Relaxed surfaces of Fe13Co2 (C2/m)

Miller indices refer to the conventional cell with roughly a = 12.2 Å, b = 4.1 Å, c = 7.4 Å, beta = 105.8°. A slab's termination, or an adsorbate's site, needn't be the most stable one. Unless it was free, the lattice is the bulk crystal's, which may come from another functional.

A (201) slab (6 Co and 39 Fe atoms, net moment 118.4 μB), relaxed in r2SCAN with the first 17 atoms held:
45
Lattice="4.0294 0 0 -2.0147 10.7783 0 0 0 25.8195" pbc="T T F"
Fe 2.015 5.886 10.751
Fe 2.015 8.328 11.069
Fe 0 0 11.312
Fe 0 2.45 11.554
Fe 0 4.892 11.873
Fe 0 7.36 12.093
Fe 0 9.816 12.354
Fe 2.015 1.515 12.662
Co 2.015 3.962 12.916
Fe 2.015 6.403 13.171
Fe 2.015 8.897 13.452
Co 0 0.56 13.707
Fe 0 3.007 13.961
Fe 0 5.484 14.269
Fe 0 7.94 14.53
Fe 0 10.408 14.75
Fe 2.015 2.071 15.069
Fe 0 3.856 7.168
Fe 0 6.389 7.404
Fe 0 8.822 7.607
Fe 2.015 0.463 7.933
Fe 2.015 2.888 8.189
Fe 2.015 5.294 8.304
Fe 2.015 7.763 8.614
Co 2.015 10.174 8.885
Fe 0 1.854 9.078
Fe 0 4.384 9.456
Co 0 6.825 9.711
Fe 0 9.264 9.96
Fe 2.015 0.955 10.249
Fe 2.015 3.417 10.552
Fe 2.015 4.519 15.278
Fe 2.015 6.978 15.574
Fe 2.015 9.415 15.881
Fe 0 1.091 16.102
Fe 0 3.552 16.345
Fe 0 6.074 16.743
Co 0 8.513 16.955
Fe 2.015 0.161 17.223
Fe 2.015 2.64 17.491
Co 2.015 5.028 17.576
Fe 2.015 7.377 17.914
Fe 2.015 9.867 18.192
Fe 0 1.57 18.469
Fe 0 4.166 18.581

A (111) slab (8 Co and 52 Fe atoms, net moment 157.8 μB), relaxed in r2SCAN with the first 22 atoms held:
60
Lattice="6.3637 0 0 -0.6565 8.423 0 0 0 26.8725" pbc="T T F"
Fe 3.823 4.175 11.187
Fe 1.869 5.717 11.382
Co -0.029 7.266 11.604
Fe 5.096 0.387 11.824
Fe 3.148 1.955 12.037
Co 1.253 3.499 12.257
Fe 5.718 5.048 12.479
Fe 3.765 6.59 12.674
Fe 1.856 8.142 12.894
Fe 0.621 1.3 13.138
Fe 5.049 2.812 13.322
Fe 3.156 4.369 13.551
Fe 1.263 5.926 13.78
Fe 5.691 7.438 13.964
Fe 4.456 0.596 14.208
Fe 2.547 2.148 14.427
Fe 0.593 3.69 14.622
Co 5.059 5.239 14.844
Fe 3.164 6.784 15.064
Fe 1.215 8.351 15.277
Co -0.023 1.472 15.498
Fe 4.443 3.021 15.719
Fe 0.054 0.078 7.247
Fe 4.409 1.637 7.338
Fe 2.404 3.093 7.568
Fe 0.583 4.785 7.796
Fe 4.939 6.214 7.9
Fe 3.073 7.768 8.162
Co 1.929 0.926 8.445
Fe 0.032 2.435 8.539
Fe 4.421 3.971 8.756
Co 2.541 5.517 9.019
Fe 0.631 7.069 9.116
Fe 5.701 0.199 9.432
Fe 3.81 1.763 9.674
Fe 1.889 3.336 9.897
Fe -0.045 4.851 10.062
Fe 4.433 6.398 10.305
Fe 2.526 7.946 10.523
Fe 1.254 1.041 10.74
Fe 5.736 2.632 10.974
Fe 2.484 4.56 15.925
Fe 0.584 6.111 16.13
Fe 5.075 7.701 16.373
Fe 3.788 0.793 16.575
Fe 1.879 2.319 16.805
Fe -0.003 3.883 17.027
Fe 4.421 5.402 17.191
Fe 2.522 6.986 17.438
Fe 1.266 0.119 17.852
Fe 5.682 1.675 17.899
Co 3.77 3.23 18.072
Fe 1.879 4.737 18.375
Fe -0.096 6.237 18.504
Co 4.451 7.817 18.633
Fe 3.387 1.018 18.931
Fe 1.323 2.407 19.144
Fe 5.715 3.926 19.296
Fe 3.89 5.671 19.535
Fe 1.849 7.13 19.651
